Relaxed structures from a DFT study of these cases:
- tricarbonyl(cycloheptatriene)molybdenum adsorbed on a full inhibitor layer of butanal (bound by butanal → C4H8O*; 0.9 per nm²) on amorphous Si3N4 with 4.3 NH2 and 4.3 NH per nm²
- the reaction Mo(cht)(CO)3 → Mo(cht)(CO)2* + CO (Mo(cht)(CO)3 = tricarbonyl(cycloheptatriene)molybdenum) at a full inhibitor layer of butanal (bound by butanal → C4H8O*; 0.9 per nm²) on amorphous Si3N4 with 4.3 NH2 and 4.3 NH per nm²

They can include metastable forms and reference structures, such as a clean host or a free molecule. Learned potentials proposed many of the starting structures, and made any amorphous part.

A slab (C14H44MoN46O4Si31), relaxed in r2SCAN+rVV10 with the first 39 atoms held:
140
Lattice="10.7284 0 0 0.5929 10.8538 0 0 0 27.5" pbc="T T F"
H 2.188 4.547 6
H 5.754 2.33 6.18
H 10.494 4.261 6.169
H 3.997 7.335 6.398
H 6.981 8.052 6.417
H 3.483 2.948 6.589
H 6.258 10.457 6.727
H 5.228 4.859 6.786
Si 1.007 4.577 6.898
H 1.956 8.568 7.009
H 10.335 1.802 7.178
N 3.734 6.919 7.282
Si 5.192 1.868 7.478
N 3.711 2.662 7.536
N 8.811 6.255 7.483
H 2.967 10.382 7.474
N 5.474 0.144 7.553
H 8.732 0.884 7.605
H 11.187 8.916 7.608
N 0.959 6.191 7.706
Si 7.428 7.49 7.714
N 8.138 0.096 7.828
Si 4.791 5.75 7.882
Si 2.231 7.385 7.867
N 10.335 8.554 8.019
N 1.193 3.546 8.275
Si 10.277 6.88 8.401
N 3.258 10.443 8.433
Si 10.619 2.415 8.501
N 6.178 6.616 8.522
Si 6.697 0.455 8.707
N 6.376 2.136 8.839
Si 2.889 3.427 8.774
Si 9.291 9.658 8.783
Si 8.696 4.95 8.914
N 7.897 8.588 8.904
N 9.094 3.269 8.985
N 3.942 4.813 9.137
N 2.371 7.853 9.543
Si 2.238 0.798 9.614
N 0.526 1.119 9.595
Si 3.467 9.264 9.632
Si 7.5 3.029 9.832
N 9.796 5.988 9.79
N 7.273 4.74 9.886
N 3.067 2.264 10.003
N 4.98 8.669 9.961
Si 6.633 8.936 10.013
Si 6.397 6.184 10.204
N 7.133 10.542 10.322
N 9.726 10.451 10.342
Si 3.887 5.101 10.817
N 3.355 10.552 10.819
Si 10.558 0.229 11.018
Si 1.965 7.099 11.126
N 6.913 7.609 11.112
N 4.984 6.276 11.214
N 2.279 5.367 11.299
N 7.809 2.458 11.443
Si 10.03 5.782 11.449
Si 8.437 10.324 11.484
Si 3.65 2.469 11.625
N 4.635 3.81 11.59
Si 4.777 7.952 11.572
N 10.511 4.149 11.794
N 11.114 7.089 11.814
N 3.091 8.025 12.073
N 0.882 9.706 12.095
N 4.766 1.285 12.19
Si 4.391 10.736 12.232
N 10.514 1.418 12.279
Si 9.449 2.803 12.262
N 8.861 8.828 12.251
Si 1.42 4.273 12.405
Si 6.478 1.769 12.519
H 5.071 4.082 12.46
N 8.681 6.037 12.47
Si 7.842 7.505 12.532
N 2.241 2.746 12.612
Si 10.491 8.506 12.594
N 5.262 9.308 12.571
N 7.417 0.387 12.874
Si 2.322 9.332 12.982
H 8.539 5.337 13.189
N 2.428 0.052 13.321
Si 1.297 1.414 13.266
H 5.804 9.173 13.418
H 7.894 10.671 13.701
N 6.234 2.792 13.869
N 9.038 3.28 13.885
N 1.234 4.874 14.016
N 7.005 7.641 14.043
H 6.893 3.518 14.108
H 0.763 5.764 14.123
H 5.303 2.949 14.22
O 10.392 8.292 14.243
H 9.807 3.781 14.325
H 6.319 6.935 14.286
H 2.274 7.525 14.418
H 8.682 2.565 14.506
N 2 8.501 14.466
H 2.035 4.823 14.631
H 7.655 7.741 14.814
N 0.785 1.538 14.893
H 4.517 0.6 15.109
H 10.821 2.234 15.122
C 0.738 8.66 15.125
H 0.608 9.724 15.371
O 4.211 4.768 15.546
H 1.544 1.606 15.559
H 6.335 1.762 16.077
H 0.798 6.761 16.098
C 4.54 0.635 16.194
H 3.179 10.699 16.16
C 4.106 3.881 16.291
C 0.632 7.809 16.378
H 10.333 7.87 16.749
C 3.367 0.202 16.826
C 5.691 1.251 16.787
H 2.624 8.246 17.055
C 1.951 3.09 17.544
O 0.881 3.528 17.512
C 1.612 8.211 17.471
Mo 3.806 2.429 17.569
H 1.376 9.231 17.796
C 5.957 1.387 18.134
C 3.038 0.3 18.219
H 1.983 0.194 18.447
H 6.798 2.014 18.402
H 1.823 6.245 18.357
C 1.574 7.264 18.663
C 4.184 3.701 19.035
H 6.261 10.303 19.044
H 0.58 7.235 19.115
C 5.382 0.496 19.209
C 3.882 0.643 19.256
H 2.286 7.561 19.435
O 4.432 4.411 19.908
H 3.424 0.811 20.224
H 5.796 0.794 20.172

A slab (C14H44MoN46O4Si31), relaxed in r2SCAN+rVV10 with the first 39 atoms held:
140
Lattice="10.7284 0 0 0.5929 10.8538 0 0 0 27.5" pbc="T T F"
H 2.188 4.547 6
H 5.754 2.33 6.18
H 10.494 4.261 6.169
H 3.997 7.335 6.398
H 6.981 8.052 6.417
H 3.483 2.948 6.589
H 6.258 10.457 6.727
H 5.228 4.859 6.786
Si 1.007 4.577 6.898
H 1.956 8.568 7.009
H 10.335 1.802 7.178
N 3.734 6.919 7.282
Si 5.192 1.868 7.478
N 3.711 2.662 7.536
N 8.811 6.255 7.483
H 2.967 10.382 7.474
N 5.474 0.144 7.553
H 8.732 0.884 7.605
H 11.187 8.916 7.608
N 0.959 6.191 7.706
Si 7.428 7.49 7.714
N 8.138 0.096 7.828
Si 4.791 5.75 7.882
Si 2.231 7.385 7.867
N 10.335 8.554 8.019
N 1.193 3.546 8.275
Si 10.277 6.88 8.401
N 3.258 10.443 8.433
Si 10.619 2.415 8.501
N 6.178 6.616 8.522
Si 6.697 0.455 8.707
N 6.376 2.136 8.839
Si 2.889 3.427 8.774
Si 9.291 9.658 8.783
Si 8.696 4.95 8.914
N 7.897 8.588 8.904
N 9.094 3.269 8.985
N 3.942 4.813 9.137
N 2.371 7.853 9.543
Si 2.241 0.799 9.615
N 0.528 1.115 9.588
Si 3.47 9.264 9.633
Si 7.499 3.03 9.833
N 9.795 5.986 9.789
N 7.273 4.741 9.886
N 3.058 2.271 10.014
N 4.982 8.67 9.961
Si 6.634 8.936 10.014
Si 6.397 6.185 10.204
N 7.132 10.543 10.321
N 9.725 10.457 10.337
Si 3.887 5.101 10.818
N 3.361 10.553 10.818
Si 10.557 0.232 11.009
Si 1.969 7.099 11.122
N 6.912 7.61 11.116
N 4.983 6.278 11.204
N 2.28 5.367 11.303
N 7.807 2.464 11.448
Si 10.03 5.786 11.448
Si 8.437 10.329 11.481
Si 3.645 2.474 11.637
N 4.628 3.813 11.602
Si 4.779 7.95 11.574
N 10.513 4.155 11.805
N 0.388 7.093 11.799
N 3.091 8.029 12.068
N 0.88 9.714 12.097
N 4.766 1.291 12.197
N 8.867 8.832 12.24
Si 4.398 10.738 12.235
N 10.515 1.429 12.259
Si 9.445 2.809 12.263
Si 1.418 4.283 12.413
Si 6.477 1.774 12.523
H 5.059 4.094 12.473
N 8.687 6.046 12.476
Si 7.845 7.514 12.535
N 2.237 2.754 12.644
Si 10.493 8.504 12.58
N 5.261 9.307 12.574
N 7.415 0.388 12.873
Si 2.327 9.337 12.972
H 8.56 5.35 13.204
N 2.429 0.059 13.311
Si 1.288 1.404 13.255
H 5.811 9.183 13.418
H 7.863 10.657 13.685
N 6.25 2.804 13.87
N 9.051 3.275 13.888
N 1.229 4.914 14.02
N 7.025 7.673 14.048
H 6.894 3.548 14.093
H 0.732 5.796 14.09
O 10.401 8.255 14.231
H 5.339 2.927 14.277
H 6.275 7.031 14.271
H 9.837 3.707 14.367
H 2.283 7.555 14.445
H 8.577 2.623 14.499
O 4.473 5.828 14.47
N 1.999 8.528 14.465
H 2.071 4.964 14.579
H 7.679 7.708 14.822
N 0.766 1.535 14.883
H 10.517 1.671 15.081
C 0.727 8.698 15.096
H 3.329 2.374 15.216
H 0.572 9.773 15.272
H 1.204 0.91 15.541
C 4.504 5.229 15.468
H 5.325 1.461 16.147
H 0.861 6.894 16.23
C 3.468 2.437 16.293
H 1.637 3.522 16.359
C 0.631 7.953 16.414
C 4.606 1.883 16.84
H 10.323 7.992 16.763
O 7.681 4.059 16.917
C 2.483 3.228 16.971
C 6.539 4.189 17.014
H 2.591 8.522 17.076
Mo 4.572 4.314 17.188
C 1.572 8.518 17.47
H 1.309 9.566 17.658
C 4.746 6.149 17.898
C 4.763 1.545 18.304
C 2.542 3.753 18.27
O 4.864 7.239 18.261
H 5.728 1.061 18.452
H 1.736 4.423 18.545
H 3.995 0.829 18.62
H 1.841 6.704 18.612
C 1.524 7.737 18.776
C 4.71 2.801 19.138
C 3.609 3.628 19.223
H 0.513 7.715 19.19
H 2.19 8.168 19.525
H 5.49 2.949 19.874
H 3.586 4.349 20.034

A slab (C14H44MoN46O4Si31), relaxed in r2SCAN+rVV10 with the first 39 atoms held:
140
Lattice="10.7284 0 0 0.5929 10.8538 0 0 0 27.5" pbc="T T F"
H 2.188 4.547 6
H 5.754 2.33 6.18
H 10.494 4.261 6.169
H 3.997 7.335 6.398
H 6.981 8.052 6.417
H 3.483 2.948 6.589
H 6.258 10.457 6.727
H 5.228 4.859 6.786
Si 1.007 4.577 6.898
H 1.956 8.568 7.009
H 10.335 1.802 7.178
N 3.734 6.919 7.282
Si 5.192 1.868 7.478
N 3.711 2.662 7.536
N 8.811 6.255 7.483
H 2.967 10.382 7.474
N 5.474 0.144 7.553
H 8.732 0.884 7.605
H 11.187 8.916 7.608
N 0.959 6.191 7.706
Si 7.428 7.49 7.714
N 8.138 0.096 7.828
Si 4.791 5.75 7.882
Si 2.231 7.385 7.867
N 10.335 8.554 8.019
N 1.193 3.546 8.275
Si 10.277 6.88 8.401
N 3.258 10.443 8.433
Si 10.619 2.415 8.501
N 6.178 6.616 8.522
Si 6.697 0.455 8.707
N 6.376 2.136 8.839
Si 2.889 3.427 8.774
Si 9.291 9.658 8.783
Si 8.696 4.95 8.914
N 7.897 8.588 8.904
N 9.094 3.269 8.985
N 3.942 4.813 9.137
N 2.371 7.853 9.543
Si 2.239 0.799 9.614
N 0.527 1.12 9.596
Si 3.467 9.264 9.632
Si 7.502 3.028 9.832
N 9.795 5.987 9.79
N 7.273 4.739 9.886
N 3.068 2.263 10.002
N 4.979 8.668 9.962
Si 6.632 8.935 10.013
Si 6.396 6.182 10.203
N 7.131 10.542 10.321
N 9.726 10.457 10.341
Si 3.887 5.099 10.818
N 3.355 10.552 10.819
Si 10.561 0.229 11.019
Si 1.966 7.096 11.125
N 6.911 7.606 11.11
N 4.984 6.274 11.215
N 2.279 5.365 11.299
N 7.815 2.454 11.442
Si 10.031 5.778 11.448
Si 8.436 10.329 11.481
Si 3.651 2.467 11.624
N 4.634 3.807 11.586
Si 4.777 7.949 11.572
N 10.513 4.147 11.797
N 11.114 7.086 11.812
N 3.09 8.02 12.078
N 0.883 9.702 12.088
N 4.766 1.284 12.194
N 8.858 8.828 12.237
Si 4.391 10.733 12.231
N 10.523 1.414 12.285
Si 9.455 2.797 12.265
Si 1.424 4.269 12.405
Si 6.479 1.772 12.518
H 5.09 4.066 12.451
N 8.68 6.035 12.469
Si 7.843 7.505 12.528
N 2.241 2.742 12.609
Si 10.487 8.506 12.581
N 5.263 9.306 12.571
N 7.416 0.388 12.877
Si 2.318 9.326 12.984
H 8.547 5.346 13.2
N 2.429 0.042 13.323
Si 1.306 1.411 13.275
H 5.804 9.17 13.418
H 7.88 10.663 13.695
N 6.242 2.827 13.84
N 9.058 3.257 13.898
N 1.246 4.864 14.019
N 7.013 7.646 14.043
H 6.944 3.497 14.116
H 0.787 5.76 14.131
O 10.376 8.296 14.228
H 5.335 2.968 14.252
H 9.834 3.761 14.321
H 6.336 6.935 14.294
H 2.249 7.524 14.426
H 8.757 2.511 14.514
N 1.983 8.502 14.474
H 2.042 4.791 14.639
H 7.669 7.756 14.808
N 0.834 1.525 14.916
H 4.611 0.438 14.956
C 0.711 8.667 15.117
H 0.249 2.287 15.221
H 0.584 9.732 15.357
H 1.607 1.424 15.563
O 4.047 4.421 15.755
H 6.468 1.579 15.857
C 4.748 0.348 16.029
H 0.736 6.771 16.1
H 3.427 10.312 16.102
C 4.106 3.489 16.45
C 0.575 7.823 16.371
C 5.926 0.962 16.568
H 10.268 7.898 16.718
C 4.26 10.637 16.721
H 2.555 8.198 17.098
C 1.531 8.225 17.482
Mo 4.065 1.936 17.636
H 1.325 9.266 17.758
C 6.322 0.988 17.889
C 2.18 2.465 17.855
O 1.088 2.831 17.948
H 7.154 1.638 18.134
C 4.084 10.564 18.143
H 1.636 6.29 18.45
H 3.068 10.366 18.466
H 6.839 9.818 18.636
C 1.414 7.328 18.707
C 6.504 10.824 18.924
C 4.417 0.004 19.124
H 0.404 7.355 19.122
C 4.544 3.116 19.153
H 2.108 7.63 19.494
H 6.399 0.21 19.868
O 4.857 3.77 20.047
H 4.051 0.037 20.143

A slab (C4H36N46OSi31), relaxed in r2SCAN+rVV10 with the first 39 atoms held:
118
Lattice="10.7284 0 0 0.5929 10.8538 0 0 0 27.5" pbc="T T F"
H 2.188 4.547 6
H 5.754 2.33 6.18
H 10.494 4.261 6.169
H 3.997 7.335 6.398
H 6.981 8.052 6.417
H 3.483 2.948 6.589
H 6.258 10.457 6.727
H 5.228 4.859 6.786
Si 1.007 4.577 6.898
H 1.956 8.568 7.009
H 10.335 1.802 7.178
N 3.734 6.919 7.282
Si 5.192 1.868 7.478
N 3.711 2.662 7.536
N 8.811 6.255 7.483
H 2.967 10.382 7.474
N 5.474 0.144 7.553
H 8.732 0.884 7.605
H 11.187 8.916 7.608
N 0.959 6.191 7.706
Si 7.428 7.49 7.714
N 8.138 0.096 7.828
Si 4.791 5.75 7.882
Si 2.231 7.385 7.867
N 10.335 8.554 8.019
N 1.193 3.546 8.275
Si 10.277 6.88 8.401
N 3.258 10.443 8.433
Si 10.619 2.415 8.501
N 6.178 6.616 8.522
Si 6.697 0.455 8.707
N 6.376 2.136 8.839
Si 2.889 3.427 8.774
Si 9.291 9.658 8.783
Si 8.696 4.95 8.914
N 7.897 8.588 8.904
N 9.094 3.269 8.985
N 3.942 4.813 9.137
N 2.371 7.853 9.543
Si 2.241 0.798 9.615
N 0.528 1.119 9.594
Si 3.468 9.265 9.633
Si 7.501 3.028 9.835
N 9.796 5.987 9.79
N 7.274 4.74 9.887
N 3.068 2.263 10.001
N 4.98 8.669 9.96
Si 6.632 8.938 10.011
Si 6.395 6.182 10.203
N 7.132 10.542 10.319
N 9.726 10.461 10.34
Si 3.893 5.096 10.821
N 3.358 10.552 10.82
Si 10.566 0.226 11.015
Si 1.967 7.097 11.124
N 6.906 7.61 11.112
N 4.984 6.276 11.214
N 2.282 5.366 11.3
N 7.814 2.46 11.45
Si 10.029 5.777 11.449
Si 8.437 10.331 11.48
Si 3.658 2.47 11.621
N 4.639 3.807 11.586
Si 4.781 7.951 11.571
N 10.51 4.148 11.804
N 0.387 7.081 11.815
N 3.093 8.018 12.076
N 0.883 9.697 12.079
N 4.77 1.286 12.193
N 8.859 8.827 12.232
Si 4.393 10.738 12.239
N 10.533 1.411 12.283
Si 9.46 2.788 12.269
Si 1.425 4.272 12.398
Si 6.481 1.774 12.526
H 5.104 4.027 12.463
N 8.683 6.039 12.473
Si 7.842 7.508 12.527
N 2.244 2.753 12.603
Si 10.488 8.502 12.579
N 5.262 9.308 12.572
N 7.421 0.388 12.878
Si 2.324 9.329 12.972
H 8.518 5.341 13.188
N 2.421 0.048 13.317
Si 1.319 1.421 13.273
H 5.778 9.17 13.434
H 7.87 10.653 13.687
N 6.226 2.885 13.806
N 9.079 3.211 13.918
N 1.243 4.868 14.023
N 7.013 7.64 14.044
H 0.779 5.763 14.131
H 7.037 3.339 14.207
O 10.386 8.292 14.232
H 9.835 3.764 14.314
H 6.35 6.913 14.285
H 8.905 2.416 14.523
H 5.496 2.682 14.472
H 2.186 7.548 14.455
N 1.979 8.54 14.472
H 2.059 4.827 14.62
H 7.674 7.74 14.806
N 0.868 1.583 14.925
C 0.705 8.799 15.076
H 0.583 9.889 15.15
H 0.494 2.466 15.239
H 1.597 1.276 15.556
H 0.745 7.102 16.373
C 0.559 8.182 16.452
H 10.247 8.3 16.77
H 2.527 8.687 17.138
C 1.495 8.814 17.474
H 1.312 9.894 17.494
H 1.515 7.161 18.88
C 1.317 8.235 18.871
H 11.024 8.383 19.23
H 1.993 8.705 19.587

A slab (C4H36N46OSi31), relaxed in r2SCAN+rVV10 with the first 39 atoms held:
118
Lattice="10.7284 0 0 0.5929 10.8538 0 0 0 27.5" pbc="T T F"
H 2.188 4.547 6
H 5.754 2.33 6.18
H 10.494 4.261 6.169
H 3.997 7.335 6.398
H 6.981 8.052 6.417
H 3.483 2.948 6.589
H 6.258 10.457 6.727
H 5.228 4.859 6.786
Si 1.007 4.577 6.898
H 1.956 8.568 7.009
H 10.335 1.802 7.178
N 3.734 6.919 7.282
Si 5.192 1.868 7.478
N 3.711 2.662 7.536
N 8.811 6.255 7.483
H 2.967 10.382 7.474
N 5.474 0.144 7.553
H 8.732 0.884 7.605
H 11.187 8.916 7.608
N 0.959 6.191 7.706
Si 7.428 7.49 7.714
N 8.138 0.096 7.828
Si 4.791 5.75 7.882
Si 2.231 7.385 7.867
N 10.335 8.554 8.019
N 1.193 3.546 8.275
Si 10.277 6.88 8.401
N 3.258 10.443 8.433
Si 10.619 2.415 8.501
N 6.178 6.616 8.522
Si 6.697 0.455 8.707
N 6.376 2.136 8.839
Si 2.889 3.427 8.774
Si 9.291 9.658 8.783
Si 8.696 4.95 8.914
N 7.897 8.588 8.904
N 9.094 3.269 8.985
N 3.942 4.813 9.137
N 2.371 7.853 9.543
Si 2.231 0.799 9.609
N 0.521 1.125 9.6
Si 3.457 9.266 9.64
Si 7.495 3.032 9.838
N 9.799 5.988 9.795
N 7.274 4.748 9.891
N 4.975 8.681 9.95
N 3.064 2.264 10
Si 6.62 8.945 9.986
Si 6.382 6.187 10.205
N 7.133 10.541 10.318
N 9.729 10.451 10.333
Si 3.888 5.093 10.816
N 3.323 10.556 10.821
Si 10.559 0.222 11.018
Si 1.993 7.107 11.134
N 6.847 7.647 11.141
N 4.97 6.275 11.194
N 2.281 5.37 11.288
N 7.792 2.461 11.454
Si 10.048 5.779 11.457
Si 8.443 10.289 11.465
Si 3.647 2.461 11.619
N 4.633 3.801 11.599
Si 4.832 7.956 11.582
N 10.523 4.141 11.808
N 0.412 7.076 11.83
N 3.124 8.052 12.072
N 0.87 9.694 12.088
N 4.749 1.261 12.175
N 8.86 8.783 12.197
Si 4.344 10.731 12.245
N 10.493 1.406 12.292
Si 9.44 2.807 12.261
Si 1.446 4.291 12.411
Si 6.455 1.745 12.517
H 5.033 4.079 12.487
N 8.705 6.042 12.484
Si 7.821 7.478 12.544
N 2.236 2.741 12.606
Si 10.485 8.487 12.584
N 5.233 9.312 12.652
N 7.34 0.312 12.843
H 6.191 9.589 12.843
Si 2.305 9.32 12.988
H 8.481 5.28 13.117
N 2.386 0.051 13.326
Si 1.287 1.429 13.254
H 8.065 10.749 13.752
N 6.224 2.738 13.888
N 8.998 3.28 13.875
N 1.458 4.99 13.994
N 6.916 7.384 13.989
H 6.797 3.541 14.094
H 0.8 5.739 14.173
H 6.158 8.008 14.219
O 10.358 8.317 14.237
H 5.319 2.761 14.33
H 8.491 2.612 14.442
H 9.804 3.61 14.394
H 2.205 7.505 14.438
N 1.964 8.491 14.46
H 1.44 4.314 14.747
H 7.42 7.09 14.811
N 0.788 1.784 14.869
H 10.57 1.533 15.11
C 0.705 8.725 15.095
H 0.603 9.81 15.255
H 1.42 1.451 15.585
H 0.732 6.937 16.257
C 0.565 8.009 16.424
H 10.259 8.119 16.764
H 2.552 8.421 17.115
C 1.528 8.532 17.48
H 1.365 9.609 17.608
H 1.563 6.756 18.723
C 1.367 7.827 18.818
H 11.081 7.942 19.206
H 2.056 8.224 19.565

A slab (C14H44MoN46O4Si31), relaxed in r2SCAN+rVV10 with the first 39 atoms held:
140
Lattice="10.7284 0 0 0.5929 10.8538 0 0 0 27.5" pbc="T T F"
H 2.188 4.547 6
H 5.754 2.33 6.18
H 10.494 4.261 6.169
H 3.997 7.335 6.398
H 6.981 8.052 6.417
H 3.483 2.948 6.589
H 6.258 10.457 6.727
H 5.228 4.859 6.786
Si 1.007 4.577 6.898
H 1.956 8.568 7.009
H 10.335 1.802 7.178
N 3.734 6.919 7.282
Si 5.192 1.868 7.478
N 3.711 2.662 7.536
N 8.811 6.255 7.483
H 2.967 10.382 7.474
N 5.474 0.144 7.553
H 8.732 0.884 7.605
H 11.187 8.916 7.608
N 0.959 6.191 7.706
Si 7.428 7.49 7.714
N 8.138 0.096 7.828
Si 4.791 5.75 7.882
Si 2.231 7.385 7.867
N 10.335 8.554 8.019
N 1.193 3.546 8.275
Si 10.277 6.88 8.401
N 3.258 10.443 8.433
Si 10.619 2.415 8.501
N 6.178 6.616 8.522
Si 6.697 0.455 8.707
N 6.376 2.136 8.839
Si 2.889 3.427 8.774
Si 9.291 9.658 8.783
Si 8.696 4.95 8.914
N 7.897 8.588 8.904
N 9.094 3.269 8.985
N 3.942 4.813 9.137
N 2.371 7.853 9.543
Si 2.234 0.8 9.609
N 0.525 1.128 9.601
Si 3.461 9.264 9.639
Si 7.493 3.033 9.835
N 9.798 5.987 9.793
N 7.273 4.748 9.89
N 3.07 2.267 10.002
N 4.978 8.679 9.952
Si 6.622 8.946 9.991
Si 6.385 6.189 10.206
N 7.134 10.544 10.324
N 9.728 10.455 10.33
Si 3.884 5.098 10.81
N 3.334 10.558 10.815
Si 10.559 0.221 11.018
Si 1.994 7.11 11.135
N 6.847 7.648 11.146
N 4.971 6.274 11.195
N 2.284 5.371 11.292
N 7.774 2.456 11.451
Si 10.049 5.778 11.456
Si 8.449 10.283 11.468
Si 3.64 2.469 11.623
N 4.638 3.81 11.613
Si 4.836 7.957 11.587
N 10.526 4.141 11.807
N 0.415 7.074 11.825
N 3.128 8.052 12.071
N 0.875 9.691 12.078
N 4.746 1.271 12.178
N 8.868 8.778 12.189
Si 4.341 10.733 12.241
N 10.485 1.404 12.291
Si 9.44 2.81 12.267
Si 1.445 4.298 12.42
Si 6.457 1.711 12.5
H 4.971 4.178 12.494
N 8.701 6.036 12.476
Si 7.827 7.477 12.549
N 2.236 2.745 12.61
Si 10.492 8.484 12.585
N 5.232 9.319 12.655
N 7.335 0.294 12.853
H 6.186 9.592 12.873
Si 2.307 9.323 12.987
H 8.496 5.287 13.131
N 2.379 0.06 13.312
Si 1.27 1.439 13.265
H 8.127 10.791 13.776
N 8.972 3.297 13.859
N 6.236 2.703 13.96
H 5.293 3.072 14.002
H 6.891 3.484 13.979
N 1.474 4.997 14.001
N 6.929 7.38 13.997
H 0.852 5.779 14.17
O 10.38 8.3 14.23
H 6.21 8.037 14.259
H 9.763 3.682 14.366
H 2.188 7.517 14.444
H 8.549 2.606 14.474
N 1.977 8.511 14.465
H 3.553 1.94 14.745
H 1.381 4.319 14.749
H 7.444 7.07 14.81
N 0.76 1.843 14.85
C 0.709 8.775 15.082
H 10.604 1.459 15.162
H 0.594 9.862 15.176
H 4.743 10.583 15.243
H 1.447 1.71 15.582
C 3.938 1.797 15.751
C 4.416 0.47 15.99
O 9.022 0.436 16.053
C 7.983 0.991 16.084
H 3.694 3.858 16.081
Mo 6.303 1.893 16.156
C 4.549 7.378 16.201
O 3.935 6.465 16.445
H 0.839 7.08 16.372
C 0.569 8.142 16.449
C 4.033 2.93 16.529
C 7.417 3.433 16.654
H 10.245 8.185 16.741
O 8.075 4.307 17.04
H 6.144 9.855 16.996
C 5.229 0.035 17.057
H 2.454 8.935 17.109
C 1.433 8.839 17.492
H 1.062 9.86 17.628
C 4.347 2.935 18.002
C 5.803 0.8 18.104
C 5.635 2.184 18.288
H 4.473 3.969 18.324
H 3.513 2.519 18.584
H 6.569 0.297 18.685
H 1.849 7.097 18.715
C 1.44 8.105 18.826
H 6.278 2.628 19.04
H 11.157 8.005 19.224
H 2.042 8.63 19.57

A slab (C13H44MoN46O3Si31), relaxed in r2SCAN+rVV10 with the first 39 atoms held:
138
Lattice="10.7284 0 0 0.5929 10.8538 0 0 0 27.5" pbc="T T F"
H 2.188 4.547 6
H 5.754 2.33 6.18
H 10.494 4.261 6.169
H 3.997 7.335 6.398
H 6.981 8.052 6.417
H 3.483 2.948 6.589
H 6.258 10.457 6.727
H 5.228 4.859 6.786
Si 1.007 4.577 6.898
H 1.956 8.568 7.009
H 10.335 1.802 7.178
N 3.734 6.919 7.282
Si 5.192 1.868 7.478
N 3.711 2.662 7.536
N 8.811 6.255 7.483
H 2.967 10.382 7.474
N 5.474 0.144 7.553
H 8.732 0.884 7.605
H 11.187 8.916 7.608
N 0.959 6.191 7.706
Si 7.428 7.49 7.714
N 8.138 0.096 7.828
Si 4.791 5.75 7.882
Si 2.231 7.385 7.867
N 10.335 8.554 8.019
N 1.193 3.546 8.275
Si 10.277 6.88 8.401
N 3.258 10.443 8.433
Si 10.619 2.415 8.501
N 6.178 6.616 8.522
Si 6.697 0.455 8.707
N 6.376 2.136 8.839
Si 2.889 3.427 8.774
Si 9.291 9.658 8.783
Si 8.696 4.95 8.914
N 7.897 8.588 8.904
N 9.094 3.269 8.985
N 3.942 4.813 9.137
N 2.371 7.853 9.543
Si 2.234 0.801 9.609
N 0.524 1.127 9.601
Si 3.46 9.265 9.639
Si 7.493 3.033 9.835
N 9.798 5.987 9.793
N 7.273 4.748 9.89
N 3.07 2.267 10.002
N 4.978 8.68 9.951
Si 6.622 8.946 9.99
Si 6.385 6.189 10.206
N 7.134 10.544 10.325
N 9.729 10.451 10.332
Si 3.883 5.099 10.81
N 3.334 10.56 10.815
Si 10.56 0.219 11.019
Si 1.993 7.111 11.136
N 6.846 7.648 11.146
N 4.97 6.275 11.193
N 2.283 5.372 11.293
N 7.775 2.456 11.45
Si 10.048 5.779 11.456
Si 8.448 10.281 11.47
Si 3.639 2.469 11.624
N 4.636 3.811 11.614
Si 4.836 7.958 11.585
N 10.525 4.141 11.804
N 0.414 7.074 11.826
N 3.129 8.054 12.069
N 0.875 9.691 12.082
N 4.746 1.272 12.179
N 8.866 8.776 12.194
Si 4.341 10.734 12.242
N 10.484 1.403 12.289
Si 9.441 2.809 12.264
Si 1.444 4.296 12.418
Si 6.457 1.711 12.5
H 4.969 4.181 12.493
N 8.701 6.037 12.478
N 2.234 2.743 12.609
Si 7.824 7.476 12.551
Si 10.491 8.485 12.59
N 5.233 9.319 12.655
N 7.333 0.294 12.852
H 6.187 9.594 12.87
Si 2.307 9.32 12.992
H 8.493 5.284 13.128
N 2.38 0.058 13.314
Si 1.269 1.435 13.265
H 8.14 10.797 13.775
N 8.974 3.295 13.857
N 6.24 2.71 13.957
H 5.3 3.087 13.992
H 6.901 3.486 13.973
N 1.474 4.989 14.001
N 6.914 7.371 13.991
H 0.86 5.778 14.169
H 6.176 8.012 14.237
O 10.377 8.304 14.232
H 9.762 3.687 14.363
H 8.556 2.601 14.472
H 2.225 7.515 14.457
N 1.98 8.5 14.465
H 1.371 4.309 14.746
H 3.532 2.123 14.788
H 7.413 7.051 14.81
N 0.757 1.83 14.852
C 0.716 8.746 15.094
H 10.594 1.452 15.152
H 0.603 9.829 15.223
H 4.636 10.737 15.237
H 1.437 1.675 15.586
C 3.928 1.945 15.786
O 8.988 0.398 16.013
C 4.352 0.593 15.995
C 7.96 0.971 16.066
Mo 6.306 1.916 16.157
H 3.784 4.009 16.156
H 0.728 6.987 16.302
C 0.566 8.065 16.436
C 4.086 3.057 16.582
C 7.478 3.41 16.656
H 10.258 8.194 16.763
C 5.159 0.1 17.042
O 8.175 4.252 17.046
H 6.027 9.907 16.958
H 2.549 8.516 17.123
C 1.521 8.619 17.483
H 1.339 9.694 17.592
C 5.783 0.817 18.094
C 4.422 3.015 18.05
C 5.681 2.205 18.3
H 4.595 4.034 18.397
H 3.578 2.618 18.632
H 6.528 0.268 18.659
H 1.555 6.856 18.746
C 1.363 7.929 18.831
H 6.355 2.608 19.048
H 11.076 8.049 19.217
H 2.053 8.334 19.573
